Relaxed structures: Fm-3m Pt(111) on Pnnm In4Se3(010)

15 cells of Pt(111) on 2 of In4Se3(010), with [10-1] along [001]; the film is strained by +2.7% and −2.1% in the plane and −0.2% along its normal. The learned potential PET-MAD placed the film on the substrate, for up to three pairs of terminations. DFT then relaxed up to 6 Å on each side of the interface, with the rest of the substrate held and the rest of the film rigid, and the same atoms of each slab alone.

The strained slab of Fm-3m Pt(111) alone (Pt90), relaxed in r2SCAN+rVV10:
90
Lattice="-8.1703 0 0 -4.0851 -12.3722 0 0 0 25.6" pbc="T T F"
Pt -11.557 -10.613 7.172
Pt -8.834 -10.612 7.172
Pt -6.11 -10.612 7.172
Pt -10.196 -8.138 7.171
Pt -7.472 -8.137 7.171
Pt -4.749 -8.138 7.171
Pt -8.834 -5.663 7.171
Pt -6.111 -5.664 7.171
Pt -3.387 -5.664 7.171
Pt -7.472 -3.189 7.172
Pt -4.749 -3.189 7.172
Pt -2.026 -3.189 7.172
Pt -6.11 -0.715 7.172
Pt -3.387 -0.714 7.172
Pt -0.663 -0.715 7.172
Pt -11.551 -12.203 9.455
Pt -8.827 -12.203 9.455
Pt -6.104 -12.203 9.454
Pt -10.189 -9.729 9.454
Pt -7.465 -9.728 9.454
Pt -4.742 -9.729 9.454
Pt -8.827 -7.254 9.454
Pt -6.104 -7.255 9.454
Pt -3.38 -7.255 9.454
Pt -7.466 -4.781 9.454
Pt -4.742 -4.78 9.454
Pt -2.019 -4.78 9.454
Pt -8.828 -2.306 9.454
Pt -6.104 -2.306 9.454
Pt -3.381 -2.305 9.454
Pt -10.179 -11.335 11.688
Pt -7.456 -11.335 11.687
Pt -4.732 -11.335 11.688
Pt -8.817 -8.861 11.687
Pt -6.093 -8.861 11.688
Pt -3.37 -8.861 11.688
Pt -10.179 -6.386 11.687
Pt -7.455 -6.387 11.688
Pt -4.732 -6.387 11.688
Pt -8.817 -3.912 11.687
Pt -6.094 -3.912 11.687
Pt -3.37 -3.912 11.687
Pt -7.456 -1.438 11.688
Pt -4.732 -1.438 11.688
Pt -2.009 -1.438 11.688
Pt -11.534 -10.467 13.92
Pt -8.811 -10.467 13.92
Pt -6.087 -10.467 13.92
Pt -10.172 -7.993 13.92
Pt -7.449 -7.993 13.92
Pt -4.726 -7.993 13.92
Pt -8.811 -5.518 13.92
Pt -6.087 -5.518 13.92
Pt -3.364 -5.518 13.92
Pt -7.449 -3.044 13.92
Pt -4.726 -3.044 13.92
Pt -2.002 -3.044 13.92
Pt -6.087 -0.569 13.92
Pt -3.364 -0.569 13.92
Pt -0.64 -0.569 13.92
Pt -11.531 -12.103 16.161
Pt -8.808 -12.103 16.161
Pt -6.084 -12.103 16.161
Pt -10.17 -9.628 16.161
Pt -7.446 -9.628 16.161
Pt -4.723 -9.628 16.161
Pt -8.808 -7.154 16.161
Pt -6.084 -7.154 16.161
Pt -3.361 -7.154 16.161
Pt -7.446 -4.679 16.161
Pt -4.723 -4.679 16.161
Pt -1.999 -4.679 16.161
Pt -8.808 -2.205 16.161
Pt -6.084 -2.205 16.161
Pt -3.361 -2.205 16.161
Pt -10.167 -11.268 18.442
Pt -7.443 -11.268 18.442
Pt -4.72 -11.268 18.442
Pt -8.805 -8.794 18.442
Pt -6.082 -8.794 18.442
Pt -3.358 -8.794 18.442
Pt -10.167 -6.319 18.442
Pt -7.443 -6.319 18.442
Pt -4.72 -6.319 18.442
Pt -8.805 -3.845 18.442
Pt -6.082 -3.845 18.442
Pt -3.358 -3.845 18.442
Pt -7.443 -1.371 18.442
Pt -4.72 -1.371 18.442
Pt -1.996 -1.371 18.442
